Relaxed surfaces of Ta2CoAl3 (R-3m)

Miller indices refer to the conventional cell with roughly a = 5.1 Å, c = 11.7 Å. A slab's termination, or an adsorbate's site, needn't be the most stable one. Unless it was free, the lattice is the bulk crystal's, which may come from another functional.

A (02-21) slab with O added as an adsorbate (24 Al, 8 Co, 1 O and 16 Ta atoms), relaxed in RPBE with the first 27 atoms held:
49
Lattice="5.1207 0 0 0 16.2205 0 0 0 23.6207" pbc="T T F"
Co 0 0.112 6.828
Al 0 2.445 6.952
Al 1.266 14.302 7.056
Al 3.854 14.302 7.056
Al 1.297 6.451 7.206
Al 3.824 6.451 7.206
Al 2.56 10.146 7.23
Ta 2.56 3.881 7.316
Ta 0 11.748 7.354
Ta 2.56 0.845 7.582
Ta 0 8.951 7.897
Co 0 4.502 8.204
Co 2.56 12.503 8.166
Ta 0 0.032 9.151
Ta 2.56 8.151 9.295
Al 2.56 14.676 9.337
Al 1.263 2.697 9.419
Al 3.857 2.697 9.419
Al 0 6.658 9.483
Al 1.297 10.759 9.565
Al 3.823 10.759 9.565
Ta 0 13.331 9.745
Ta 2.56 5.26 9.755
Co 2.56 0.776 10.289
Co 0 8.951 10.831
Ta 0 4.467 11.366
Ta 2.56 12.616 11.375
Al 3.874 15.212 11.541
Al 2.551 3.076 11.628
Al 1.299 15.183 11.603
Al 3.836 7.014 11.714
Al 1.31 7.062 11.692
Ta 5.088 1.571 11.827
Al 0.005 11.273 11.778
Ta 2.562 9.696 11.966
Co 2.484 5.24 12.912
Co 5.05 13.454 12.918
Ta 2.625 0.811 13.326
Ta 5.118 8.906 13.537
Ta 0.083 5.859 13.804
Ta 2.695 14.193 13.84
Al 1.233 3.235 13.896
Al 3.836 3.381 13.882
Al 0.061 15.771 13.878
Al 3.8 11.594 14.058
Al 1.275 11.717 14.071
Al 2.646 7.288 14.166
Co 2.448 9.61 14.285
O 3.493 15.853 14.786

A (02-21) slab with O added as an adsorbate (24 Al, 8 Co, 1 O and 16 Ta atoms), relaxed in RPBE with the first 27 atoms held:
49
Lattice="5.1207 0 0 0 16.2205 0 0 0 23.6207" pbc="T T F"
Co 0 0.112 6.828
Al 0 2.445 6.952
Al 1.266 14.302 7.056
Al 3.854 14.302 7.056
Al 1.297 6.451 7.206
Al 3.824 6.451 7.206
Al 2.56 10.146 7.23
Ta 2.56 3.881 7.316
Ta 0 11.748 7.354
Ta 2.56 0.845 7.582
Ta 0 8.951 7.897
Co 0 4.502 8.204
Co 2.56 12.503 8.166
Ta 0 0.032 9.151
Ta 2.56 8.151 9.295
Al 2.56 14.676 9.337
Al 1.263 2.697 9.419
Al 3.857 2.697 9.419
Al 0 6.658 9.483
Al 1.297 10.759 9.565
Al 3.823 10.759 9.565
Ta 0 13.331 9.745
Ta 2.56 5.26 9.755
Co 2.56 0.776 10.289
Co 0 8.951 10.831
Ta 0 4.467 11.366
Ta 2.56 12.616 11.375
Al 2.556 3.062 11.621
Al 1.265 15.194 11.562
Al 3.86 15.206 11.553
Al 3.842 7.008 11.72
Al 1.309 7.05 11.693
Al 5.12 11.278 11.783
Ta 0.001 1.621 11.872
Ta 2.562 9.692 11.97
Co 2.486 5.223 12.866
Co 5.093 13.453 12.959
Ta 2.567 0.784 13.241
Ta 0.012 8.905 13.542
Ta 2.581 14.208 13.762
Al 1.283 3.207 13.938
Al 3.803 3.305 13.904
Ta 0.093 5.79 13.862
Al 0.015 15.806 13.901
Al 3.805 11.618 14.056
Al 1.272 11.679 14.079
Al 2.643 7.273 14.157
Co 2.475 9.613 14.293
O 5.115 4.077 14.999

A (02-21) slab with O added as an adsorbate (24 Al, 8 Co, 1 O and 16 Ta atoms), relaxed in RPBE with the first 27 atoms held:
49
Lattice="5.1207 0 0 0 16.2205 0 0 0 23.6207" pbc="T T F"
Co 0 0.112 6.828
Al 0 2.445 6.952
Al 1.266 14.302 7.056
Al 3.854 14.302 7.056
Al 1.297 6.451 7.206
Al 3.824 6.451 7.206
Al 2.56 10.146 7.23
Ta 2.56 3.881 7.316
Ta 0 11.748 7.354
Ta 2.56 0.845 7.582
Ta 0 8.951 7.897
Co 0 4.502 8.204
Co 2.56 12.503 8.166
Ta 0 0.032 9.151
Ta 2.56 8.151 9.295
Al 2.56 14.676 9.337
Al 1.263 2.697 9.419
Al 3.857 2.697 9.419
Al 0 6.658 9.483
Al 1.297 10.759 9.565
Al 3.823 10.759 9.565
Ta 0 13.331 9.745
Ta 2.56 5.26 9.755
Co 2.56 0.776 10.289
Co 0 8.951 10.831
Ta 0 4.467 11.366
Ta 2.56 12.616 11.375
Al 2.56 3.052 11.646
Al 1.266 15.209 11.562
Al 3.853 15.211 11.562
Al 1.298 7.027 11.7
Al 3.825 7.019 11.702
Ta 0 1.573 11.828
Al 5.12 11.263 11.781
Ta 2.558 9.689 11.972
Co 2.548 5.194 12.933
Co 5.114 13.435 12.941
Ta 2.56 0.817 13.342
Ta 5.117 8.869 13.536
Ta 0.01 5.856 13.807
Ta 2.56 14.177 13.756
Al 5.12 15.749 13.879
Al 1.237 3.331 13.964
Al 3.871 3.346 13.966
Al 1.283 11.641 14.07
Al 3.818 11.626 14.06
Al 2.573 7.278 14.155
Co 2.533 9.604 14.295
O 2.558 2.254 14.791

A (02-21) slab with CO added as an adsorbate (24 Al, 1 C, 8 Co, 1 O and 16 Ta atoms), relaxed in RPBE with the first 27 atoms held:
50
Lattice="5.1207 0 0 0 16.2205 0 0 0 23.6207" pbc="T T F"
Co 0 0.112 6.828
Al 0 2.445 6.952
Al 1.266 14.302 7.056
Al 3.854 14.302 7.056
Al 1.297 6.451 7.206
Al 3.824 6.451 7.206
Al 2.56 10.146 7.23
Ta 2.56 3.881 7.316
Ta 0 11.748 7.354
Ta 2.56 0.845 7.582
Ta 0 8.951 7.897
Co 0 4.502 8.204
Co 2.56 12.503 8.166
Ta 0 0.032 9.151
Ta 2.56 8.151 9.295
Al 2.56 14.676 9.337
Al 1.263 2.697 9.419
Al 3.857 2.697 9.419
Al 0 6.658 9.483
Al 1.297 10.759 9.565
Al 3.823 10.759 9.565
Ta 0 13.331 9.745
Ta 2.56 5.26 9.755
Co 2.56 0.776 10.289
Co 0 8.951 10.831
Ta 0 4.467 11.366
Ta 2.56 12.616 11.375
Al 2.561 3.067 11.637
Al 1.273 15.209 11.578
Al 3.847 15.207 11.58
Al 1.296 7.037 11.701
Al 3.821 7.043 11.698
Ta 0 1.577 11.821
Al 0 11.296 11.785
Ta 2.56 9.703 11.966
Co 2.57 5.235 12.903
Co 0.006 13.491 12.975
Ta 2.561 0.808 13.378
Ta 5.119 8.913 13.528
Ta 5.109 5.854 13.794
Al 5.119 15.87 13.839
Al 1.259 3.322 13.905
Al 3.866 3.31 13.908
Ta 2.553 14.187 13.885
Al 1.297 11.649 14.076
Al 3.829 11.66 14.078
Al 2.546 7.286 14.161
Co 2.572 9.609 14.284
C 2.569 16.009 15.144
O 2.571 15.022 15.937

A (02-21) slab with CO added as an adsorbate (24 Al, 1 C, 8 Co, 1 O and 16 Ta atoms), relaxed in RPBE with the first 27 atoms held:
50
Lattice="5.1207 0 0 0 16.2205 0 0 0 23.6207" pbc="T T F"
Co 0 0.112 6.828
Al 0 2.445 6.952
Al 1.266 14.302 7.056
Al 3.854 14.302 7.056
Al 1.297 6.451 7.206
Al 3.824 6.451 7.206
Al 2.56 10.146 7.23
Ta 2.56 3.881 7.316
Ta 0 11.748 7.354
Ta 2.56 0.845 7.582
Ta 0 8.951 7.897
Co 0 4.502 8.204
Co 2.56 12.503 8.166
Ta 0 0.032 9.151
Ta 2.56 8.151 9.295
Al 2.56 14.676 9.337
Al 1.263 2.697 9.419
Al 3.857 2.697 9.419
Al 0 6.658 9.483
Al 1.297 10.759 9.565
Al 3.823 10.759 9.565
Ta 0 13.331 9.745
Ta 2.56 5.26 9.755
Co 2.56 0.776 10.289
Co 0 8.951 10.831
Ta 0 4.467 11.366
Ta 2.56 12.616 11.375
Al 2.567 3.06 11.638
Al 1.264 15.191 11.57
Al 3.856 15.206 11.56
Al 3.867 6.997 11.75
Al 1.335 7.078 11.691
Ta 0.007 1.585 11.83
Al 5.097 11.295 11.764
Ta 2.504 9.719 11.946
Co 2.499 5.25 12.812
Co 5.066 13.445 12.972
Ta 2.579 0.795 13.25
Ta 4.981 8.954 13.558
Ta 2.567 14.176 13.772
Al 1.266 3.256 13.923
Al 3.867 3.478 13.889
Al 0.019 15.799 13.898
Ta 0.3 5.951 13.965
Al 1.234 11.611 14.039
Al 3.735 11.556 14.026
Al 2.972 7.047 14.332
Co 2.379 9.389 14.34
C 1.108 7.996 14.881
O 1.47 6.872 15.606

A (02-21) slab with CO added as an adsorbate (24 Al, 1 C, 8 Co, 1 O and 16 Ta atoms), relaxed in RPBE with the first 27 atoms held:
50
Lattice="5.1207 0 0 0 16.2205 0 0 0 23.6207" pbc="T T F"
Co 0 0.112 6.828
Al 0 2.445 6.952
Al 1.266 14.302 7.056
Al 3.854 14.302 7.056
Al 1.297 6.451 7.206
Al 3.824 6.451 7.206
Al 2.56 10.146 7.23
Ta 2.56 3.881 7.316
Ta 0 11.748 7.354
Ta 2.56 0.845 7.582
Ta 0 8.951 7.897
Co 0 4.502 8.204
Co 2.56 12.503 8.166
Ta 0 0.032 9.151
Ta 2.56 8.151 9.295
Al 2.56 14.676 9.337
Al 1.263 2.697 9.419
Al 3.857 2.697 9.419
Al 0 6.658 9.483
Al 1.297 10.759 9.565
Al 3.823 10.759 9.565
Ta 0 13.331 9.745
Ta 2.56 5.26 9.755
Co 2.56 0.776 10.289
Co 0 8.951 10.831
Ta 0 4.467 11.366
Ta 2.56 12.616 11.375
Al 1.261 15.2 11.546
Al 2.558 3.071 11.642
Al 3.859 15.163 11.57
Al 1.291 7.047 11.7
Al 3.813 7.045 11.713
Ta 5.109 1.571 11.827
Al 0.015 11.261 11.776
Ta 2.575 9.702 11.958
Co 2.559 5.234 12.927
Co 0.102 13.432 12.972
Ta 2.556 0.767 13.224
Ta 5.083 8.887 13.562
Ta 5.114 5.828 13.794
Ta 2.517 14.18 13.774
Al 1.26 3.28 13.92
Al 3.851 3.266 13.924
Al 5.086 15.794 13.899
Al 1.404 11.487 13.99
Al 2.46 7.357 14.136
Al 3.908 11.695 14.053
Co 2.908 9.604 14.573
C 3.015 9.488 16.341
O 3.117 9.408 17.499

A (02-21) slab (24 Al, 8 Co and 16 Ta atoms), relaxed in RPBE with the first 27 atoms held:
48
Lattice="5.1207 0 0 0 16.2205 0 0 0 23.6207" pbc="T T F"
Co 0 0.112 6.828
Al 0 2.445 6.952
Al 1.266 14.302 7.056
Al 3.854 14.302 7.056
Al 1.297 6.451 7.206
Al 3.824 6.451 7.206
Al 2.56 10.146 7.23
Ta 2.56 3.881 7.316
Ta 0 11.748 7.354
Ta 2.56 0.845 7.582
Ta 0 8.951 7.897
Co 0 4.502 8.204
Co 2.56 12.503 8.166
Ta 0 0.032 9.151
Ta 2.56 8.151 9.295
Al 2.56 14.676 9.337
Al 1.263 2.697 9.419
Al 3.857 2.697 9.419
Al 0 6.658 9.483
Al 1.297 10.759 9.565
Al 3.823 10.759 9.565
Ta 0 13.331 9.745
Ta 2.56 5.26 9.755
Co 2.56 0.776 10.289
Co 0 8.951 10.831
Ta 0 4.467 11.366
Ta 2.56 12.616 11.375
Al 2.561 3.067 11.638
Al 1.263 15.191 11.555
Al 3.858 15.188 11.557
Al 1.296 7.028 11.703
Al 3.821 7.033 11.701
Ta 5.12 1.574 11.826
Al 0.001 11.27 11.784
Ta 2.561 9.695 11.97
Co 2.569 5.223 12.915
Co 0.009 13.442 12.953
Ta 2.56 0.775 13.227
Ta 5.12 8.882 13.538
Ta 5.11 5.848 13.802
Ta 2.556 14.199 13.766
Al 1.266 3.284 13.913
Al 3.858 3.272 13.916
Al 5.118 15.8 13.892
Al 1.301 11.639 14.066
Al 3.833 11.655 14.071
Al 2.546 7.283 14.165
Co 2.584 9.617 14.294

A (02-21) slab (36 Al, 12 Co and 24 Ta atoms, net moment 2.9 μB), relaxed in r2SCAN:
72
Lattice="5.0519 0 0 0 16.1516 0 0 0 27.8094" pbc="T T F"
Co 0 0.12 7.926
Al 0 2.41 8.269
Al 1.284 6.364 8.437
Al 3.768 6.364 8.437
Al 2.526 10.157 8.401
Al 1.243 14.269 8.386
Al 3.808 14.269 8.386
Ta 0 11.728 8.529
Ta 2.526 3.822 8.554
Ta 2.526 0.804 8.886
Ta 0 8.896 9.067
Co 0 4.463 9.486
Co 2.526 12.468 9.457
Ta 0 0.025 10.38
Ta 2.526 8.114 10.442
Al 2.526 14.64 10.605
Al 1.243 2.642 10.652
Al 3.809 2.642 10.652
Al 0 6.582 10.659
Al 1.29 10.71 10.71
Al 3.762 10.71 10.71
Ta 0 13.254 10.945
Ta 2.526 5.215 10.962
Co 2.526 0.778 11.649
Co 0 8.865 11.728
Ta 0 4.454 12.595
Ta 2.526 12.526 12.606
Al 2.526 2.997 12.817
Al 1.259 7.06 12.833
Al 3.793 7.06 12.833
Al 1.267 15.124 12.788
Al 3.785 15.124 12.788
Al 0 11.071 12.863
Ta 0 1.563 13.061
Ta 2.526 9.639 13.123
Co 2.526 5.223 13.905
Co 0 13.299 13.905
Ta 2.526 0.807 14.687
Ta 0 8.883 14.749
Al 0 15.526 14.946
Al 1.259 3.386 14.977
Al 3.793 3.386 14.977
Al 2.526 7.449 14.992
Al 1.267 11.473 15.022
Al 3.785 11.473 15.022
Ta 0 5.992 15.215
Ta 2.526 14.072 15.203
Co 0 1.581 16.082
Co 2.526 9.668 16.16
Ta 2.526 5.231 16.848
Ta 0 13.344 16.865
Al 1.29 15.887 17.1
Al 3.762 15.887 17.1
Al 0 3.864 17.15
Al 1.243 7.804 17.157
Al 3.809 7.804 17.157
Al 2.526 11.957 17.205
Ta 2.526 2.332 17.367
Ta 0 10.421 17.429
Co 0 5.983 18.324
Co 2.526 14.129 18.353
Ta 0 1.55 18.742
Ta 2.526 9.642 18.924
Ta 2.526 6.624 19.256
Ta 0 14.87 19.28
Al 2.526 0.289 19.409
Al 1.284 4.082 19.373
Al 3.768 4.082 19.373
Al 1.243 12.328 19.424
Al 3.808 12.328 19.424
Al 0 8.036 19.541
Co 0 10.326 19.884

A (11-23) slab (30 Al, 10 Co and 20 Ta atoms, net moment 1.1 μB), relaxed in r2SCAN:
60
Lattice="8.7501 0 0 2.9167 9.4134 0 0 0 25.5569" pbc="T T F"
Al 2.903 5.965 7.516
Al 3.4 0.385 8.337
Al 5.064 5.014 8.322
Al 8.12 0.285 8.379
Al 9.531 4.995 8.354
Ta 5.66 2.174 8.515
Ta 7.251 6.976 8.51
Co 10.091 7.37 8.593
Co 8.991 2.493 8.714
Ta 2.948 3.174 8.914
Ta 4.412 7.767 8.946
Al 7.297 4.306 9.45
Al 8.712 9.082 9.535
Ta 1.434 0.917 10.387
Ta 2.932 5.605 10.437
Co 4.397 1.429 10.543
Co 5.885 6.132 10.527
Al 10.936 8.43 10.632
Al 5.102 3.833 10.678
Al 9.49 3.784 10.665
Al 6.543 8.539 10.677
Ta 7.267 1.814 10.863
Ta 8.715 6.529 10.867
Al 2.923 3.036 11.753
Al 4.376 7.736 11.754
Ta 7.289 4.268 12.474
Ta 8.764 8.979 12.497
Co 0 0 12.778
Al 5.1 2.347 12.779
Al 0.736 2.354 12.778
Co 1.458 4.707 12.778
Al 6.567 7.066 12.778
Al 10.931 7.06 12.779
Ta 2.903 0.435 13.06
Ta 4.378 5.145 13.082
Al 7.291 1.677 13.803
Al 8.744 6.377 13.804
Ta 2.952 2.884 14.69
Ta 4.399 7.599 14.694
Al 5.123 0.874 14.88
Al 0.731 0.984 14.925
Al 2.177 5.629 14.892
Al 6.565 5.58 14.879
Co 5.782 3.282 15.03
Co 7.27 7.985 15.014
Ta 8.734 3.808 15.12
Ta 10.232 8.496 15.17
Al 2.955 0.332 16.022
Al 4.37 5.108 16.107
Ta 7.255 1.647 16.611
Ta 8.719 6.239 16.643
Co 2.676 6.921 16.843
Co 1.576 2.043 16.963
Ta 4.416 2.437 17.047
Ta 6.006 7.239 17.042
Al 2.136 4.419 17.203
Al 6.602 4.399 17.235
Al 8.267 9.028 17.22
Al 3.547 9.128 17.178
Al 8.764 3.448 18.041

A (10-11) slab (18 Al, 6 Co and 12 Ta atoms), relaxed in r2SCAN with the first 12 atoms held:
36
Lattice="5.0519 0 0 0 8.4616 0 0 0 25.6727" pbc="T T F"
Co 2.526 1.215 11.557
Al 1.263 3.33 11.557
Al 3.789 3.33 11.557
Co 0 5.445 11.557
Al 1.263 7.561 11.557
Al 3.789 7.561 11.557
Ta 0 1.2 13.105
Ta 2.526 5.431 13.105
Al 2.526 2.576 13.61
Al 0 6.807 13.61
Ta 0 3.952 14.116
Ta 2.526 8.183 14.116
Al 1.251 0.545 7.377
Al 3.8 0.545 7.377
Al 1.274 4.776 7.377
Al 3.777 4.776 7.377
Co 0 2.585 7.767
Co 2.526 6.815 7.767
Ta 2.526 2.696 8.937
Ta 0 6.927 8.937
Al 0 4.169 9.519
Al 2.526 8.4 9.519
Ta 0 1.24 9.975
Ta 2.526 5.471 9.975
Al 1.242 1.771 15.657
Al 3.81 1.771 15.657
Al 1.284 6.002 15.657
Al 3.768 6.002 15.657
Co 2.526 3.892 15.768
Co 0 8.123 15.768
Ta 0 3.945 17.13
Ta 2.526 8.176 17.13
Ta 2.526 2.598 17.934
Ta 0 6.828 17.934
Al 0 1.17 18.007
Al 2.526 5.401 18.007

A (10-14) slab (30 Al, 10 Co and 20 Ta atoms, net moment 0.4 μB), relaxed in r2SCAN with the first 16 atoms held:
60
Lattice="5.0519 0 0 0 14.1141 0 0 0 27.2108" pbc="T T F"
Al 2.526 3.353 12.374
Co 0 6.881 12.374
Al 2.526 10.41 12.374
Co 0 13.938 12.374
Al 1.263 1.544 13.605
Al 3.789 1.544 13.605
Ta 0 4.178 13.586
Ta 2.526 5.968 13.625
Al 1.263 8.601 13.605
Al 3.789 8.601 13.605
Ta 0 11.235 13.586
Ta 2.526 13.025 13.625
Co 2.526 3.265 14.837
Al 0 6.793 14.837
Co 2.526 10.322 14.837
Al 0 13.85 14.837
Al 2.526 3.851 7.505
Co 0 13.609 7.679
Al 1.272 1.702 8.533
Al 3.78 1.702 8.533
Al 1.293 8.906 8.63
Al 3.759 8.906 8.63
Ta 0 4.303 8.79
Ta 2.526 6.128 8.822
Ta 0 11.421 8.848
Ta 2.526 13.152 8.826
Al 0 6.977 9.804
Co 2.526 10.652 9.779
Co 2.526 3.383 9.962
Al 0 14.08 9.976
Ta 2.526 0.741 11.09
Ta 0 2.557 11.102
Al 1.261 5.185 11.148
Al 3.791 5.185 11.148
Ta 2.526 7.786 11.101
Ta 0 9.591 11.175
Al 1.257 12.242 11.203
Al 3.795 12.242 11.203
Al 1.266 4.966 16.046
Al 3.786 4.966 16.046
Al 1.27 12.011 16.009
Al 3.782 12.011 16.009
Ta 2.526 0.511 16.064
Ta 0 2.336 16.09
Ta 2.526 7.624 16.076
Ta 0 9.427 16.152
Al 2.526 3.102 17.243
Co 0 6.69 17.245
Al 2.526 10.252 17.416
Co 0 13.625 17.481
Ta 0 11.2 18.328
Ta 2.526 12.958 18.287
Ta 0 3.925 18.412
Ta 2.526 5.786 18.437
Al 1.243 1.326 18.637
Al 3.809 1.326 18.637
Al 1.242 8.324 18.597
Al 3.81 8.324 18.597
Co 2.526 3.571 19.59
Al 0 6.222 19.707

A (02-21) slab (18 Al, 6 Co and 12 Ta atoms, net moment 1.5 μB), relaxed in r2SCAN with the first 12 atoms held:
36
Lattice="5.0519 0 0 2.5259 8.0758 0 0 0 26.9984" pbc="T T F"
Ta 2.526 0.806 11.753
Al 1.263 3.402 12.018
Al 3.789 3.402 12.018
Al 2.526 7.439 12.018
Ta 5.052 5.998 12.283
Co 5.052 1.58 13.094
Ta 2.526 5.238 13.905
Al 5.052 3.797 14.169
Al 3.789 7.834 14.169
Al 6.315 7.834 14.169
Ta 2.526 2.355 14.434
Co 5.052 6.013 15.245
Al 1.242 2.679 7.609
Al 3.81 2.679 7.609
Al 5.052 6.551 7.568
Ta 5.052 0.097 7.718
Ta 2.526 5.252 8.223
Co 2.526 0.78 8.655
Ta 5.052 4.464 9.592
Al 2.526 2.933 9.829
Al 3.813 7.07 9.866
Al 6.291 7.07 9.866
Ta 5.052 1.556 10.127
Co 2.526 5.217 10.899
Ta 5.052 1.61 16.038
Al 3.77 4.187 16.318
Al 6.334 4.187 16.318
Al 2.526 0.193 16.359
Ta 2.526 6.77 16.587
Co 2.526 2.363 17.496
Ta 5.052 6 18.094
Ta 5.052 3.07 18.435
Al 1.247 0.574 18.58
Al 3.805 0.574 18.58
Al 2.526 4.411 18.697
Co 2.526 6.676 19.051

A (11-23) slab (30 Al, 10 Co and 20 Ta atoms), relaxed in r2SCAN with the first 22 atoms held:
60
Lattice="8.7501 0 0 2.9167 9.4134 0 0 0 24.7701" pbc="T T F"
Al 0.729 0.998 10.647
Al 5.104 0.998 10.647
Co 5.833 3.351 10.647
Al 2.188 5.704 10.647
Al 6.563 5.704 10.647
Co 7.292 8.058 10.647
Ta 8.75 3.79 10.926
Ta 10.208 8.496 10.926
Al 2.917 0.32 11.713
Al 4.375 5.027 11.713
Ta 7.292 1.557 12.5
Ta 8.75 6.264 12.5
Co 1.458 1.996 12.778
Al 2.188 4.349 12.778
Al 6.563 4.349 12.778
Co 2.917 6.702 12.778
Al 3.646 9.056 12.778
Al 8.021 9.056 12.778
Ta 4.375 2.434 13.057
Ta 5.833 7.141 13.057
Al 8.75 3.671 13.844
Al 10.208 8.378 13.844
Al 2.888 3.271 7.533
Al 4.346 7.977 7.533
Al 0.781 2.162 8.324
Al 5.058 2.309 8.349
Al 2.24 6.869 8.324
Al 6.516 7.016 8.349
Ta 7.304 4.214 8.511
Ta 8.763 8.92 8.511
Co 10.018 4.536 8.699
Co 11.476 9.242 8.699
Ta 2.976 0.369 8.903
Ta 4.434 5.076 8.903
Al 7.277 1.666 9.557
Al 8.735 6.372 9.557
Ta 2.934 2.868 10.427
Ta 4.392 7.575 10.427
Ta 2.956 0.179 14.713
Ta 4.414 4.885 14.713
Al 2.208 2.915 14.893
Al 6.56 2.876 14.896
Al 3.667 7.622 14.893
Al 8.019 7.583 14.896
Co 5.783 0.59 15.017
Co 7.241 5.297 15.017
Ta 8.755 1.088 15.154
Ta 10.213 5.795 15.154
Al 4.391 2.399 16.147
Al 5.849 7.106 16.147
Ta 8.744 3.613 16.619
Ta 10.202 8.32 16.619
Co 2.614 4.145 16.92
Co 4.072 8.851 16.92
Ta 6.008 4.521 17.054
Ta 7.466 9.228 17.054
Al 6.791 1.644 17.242
Al 2.054 1.668 17.207
Al 3.513 6.375 17.207
Al 8.25 6.351 17.242

A (01-15) slab (30 Al, 10 Co and 20 Ta atoms, net moment 2 μB), relaxed in r2SCAN:
60
Lattice="5.0519 0 0 0 16.6064 0 0 0 25.3632" pbc="T T F"
Al 2.526 13.451 7.532
Ta 2.526 1.895 8.427
Ta 0 10.153 8.402
Al 1.244 7.16 8.476
Al 3.808 7.16 8.476
Co 2.526 11.398 8.501
Al 1.276 15.555 8.469
Al 3.776 15.555 8.469
Co 0 3.458 8.616
Ta 0 13.001 8.807
Ta 2.526 4.652 8.911
Al 0 1.007 9.407
Al 2.526 9.208 9.485
Ta 0 5.493 10.385
Ta 2.526 13.84 10.393
Co 2.526 7.066 10.609
Al 1.267 11.189 10.629
Al 3.785 11.189 10.629
Co 0 15.389 10.575
Ta 2.526 0.307 10.716
Al 1.26 2.888 10.665
Al 3.792 2.888 10.665
Ta 0 8.58 10.743
Al 2.526 4.819 11.701
Al 0 13.128 11.654
Ta 0 1.065 12.403
Ta 2.526 9.369 12.445
Co 2.526 2.604 12.682
Al 1.262 6.753 12.693
Al 3.79 6.753 12.693
Co 0 10.908 12.682
Al 1.262 15.062 12.67
Al 3.79 15.062 12.67
Ta 2.526 12.446 12.918
Ta 0 4.144 12.96
Al 2.526 0.39 13.663
Al 0 8.687 13.709
Ta 2.526 4.902 14.648
Ta 0 13.235 14.62
Al 1.26 2.32 14.698
Al 3.792 2.32 14.698
Al 1.267 10.626 14.734
Al 3.785 10.626 14.734
Co 0 6.426 14.788
Co 2.526 14.749 14.754
Ta 2.526 7.975 14.971
Ta 0 16.322 14.978
Al 2.526 12.607 15.878
Al 0 4.202 15.956
Ta 2.526 0.556 16.452
Ta 0 8.814 16.556
Co 0 1.75 16.747
Ta 2.526 3.314 16.937
Al 1.276 6.26 16.894
Al 3.776 6.26 16.894
Co 2.526 10.417 16.862
Al 1.244 14.655 16.887
Al 3.808 14.655 16.887
Ta 0 11.662 16.961
Al 2.526 8.364 17.831

A (11-20) slab (30 Al, 10 Co and 20 Ta atoms), relaxed in r2SCAN with the first 24 atoms held:
60
Lattice="8.4616 0 0 -3.0162 8.2139 0 0 0 26.2668" pbc="T T F"
Co 0 0 11.239
Ta 4.216 1.548 11.239
Al 1.361 2.053 11.239
Ta 6.968 2.559 11.239
Co 2.723 4.107 11.239
Ta -1.523 5.655 11.239
Al 4.084 6.16 11.239
Ta 1.229 6.666 11.239
Al 2.115 0 12.502
Al 6.346 0 12.502
Al 0.607 4.107 12.502
Al 4.838 4.107 12.502
Co 4.231 0 13.765
Ta -0.015 1.548 13.765
Al 5.592 2.053 13.765
Ta 2.737 2.559 13.765
Co -1.508 4.107 13.765
Ta 2.708 5.655 13.765
Al -0.147 6.16 13.765
Ta 5.46 6.666 13.765
Al 2.115 0 15.028
Al 6.346 0 15.028
Al 0.607 4.107 15.028
Al 4.838 4.107 15.028
Al 1.978 0.291 7.467
Al 0.744 3.816 7.467
Al 4.701 4.398 7.467
Al 3.467 7.923 7.467
Al 5.592 2.053 8.467
Al -0.147 6.16 8.467
Co 4.231 0 8.578
Co -1.508 4.107 8.578
Ta -0.032 1.547 8.852
Ta 2.755 2.56 8.852
Ta 2.691 5.654 8.852
Ta 5.477 6.667 8.852
Al 6.284 0.041 9.965
Al 0.545 4.148 9.965
Al 4.901 4.066 9.965
Al -0.838 8.173 9.965
Al 1.361 2.053 16.227
Al 4.084 6.16 16.227
Co 0 0 16.296
Ta 4.195 1.545 16.321
Ta 6.989 2.562 16.321
Co 2.723 4.107 16.296
Ta -1.544 5.652 16.321
Ta 1.25 6.669 16.321
Al 2.089 0 17.657
Al 6.372 0 17.657
Al 0.634 4.107 17.657
Al 4.812 4.107 17.657
Ta -0.042 1.567 18.532
Ta 2.765 2.54 18.532
Ta 2.68 5.674 18.532
Ta 5.488 6.647 18.532
Co 4.231 0 18.693
Co -1.508 4.107 18.693
Al 5.592 2.053 19.016
Al -0.147 6.16 19.016

A (10-14) slab (30 Al, 10 Co and 20 Ta atoms), relaxed in r2SCAN with the first 24 atoms held:
60
Lattice="5.0519 0 0 0 14.1141 0 0 0 25.999" pbc="T T F"
Ta 2.526 0.561 11.124
Al 1.263 4.985 11.143
Al 3.789 4.985 11.143
Ta 2.526 7.618 11.124
Al 1.263 12.042 11.143
Al 3.789 12.042 11.143
Ta 0 2.352 11.163
Ta 0 9.409 11.163
Al 2.526 3.177 12.374
Co 0 6.705 12.374
Al 2.526 10.234 12.374
Co 0 13.762 12.374
Al 1.263 1.368 13.605
Al 3.789 1.368 13.605
Ta 0 4.002 13.586
Ta 2.526 5.792 13.625
Al 1.263 8.425 13.605
Al 3.789 8.425 13.605
Ta 0 11.059 13.586
Ta 2.526 12.849 13.625
Co 2.526 3.089 14.837
Al 0 6.617 14.837
Co 2.526 10.146 14.837
Al 0 13.674 14.837
Al 2.526 3.731 7.496
Al 2.526 10.788 7.496
Co 0 6.347 7.609
Co 0 13.404 7.609
Al 1.274 1.558 8.541
Al 3.778 1.558 8.541
Al 1.274 8.615 8.541
Al 3.778 8.615 8.541
Ta 0 4.12 8.769
Ta 2.526 6.015 8.792
Ta 0 11.177 8.769
Ta 2.526 13.072 8.792
Co 2.526 3.232 9.939
Al 0 6.839 9.943
Co 2.526 10.289 9.939
Al 0 13.896 9.943
Al 1.27 4.768 15.989
Al 3.782 4.768 15.989
Al 1.27 11.825 15.989
Al 3.782 11.825 15.989
Ta 2.526 0.338 16.058
Ta 0 2.192 16.113
Ta 2.526 7.395 16.058
Ta 0 9.249 16.113
Al 2.526 2.98 17.354
Al 2.526 10.037 17.354
Co 0 6.343 17.456
Co 0 13.4 17.456
Ta 0 3.906 18.307
Ta 2.526 5.676 18.272
Ta 0 10.963 18.307
Ta 2.526 12.733 18.272
Al 1.233 1.073 18.572
Al 3.819 1.073 18.572
Al 1.233 8.13 18.572
Al 3.819 8.13 18.572
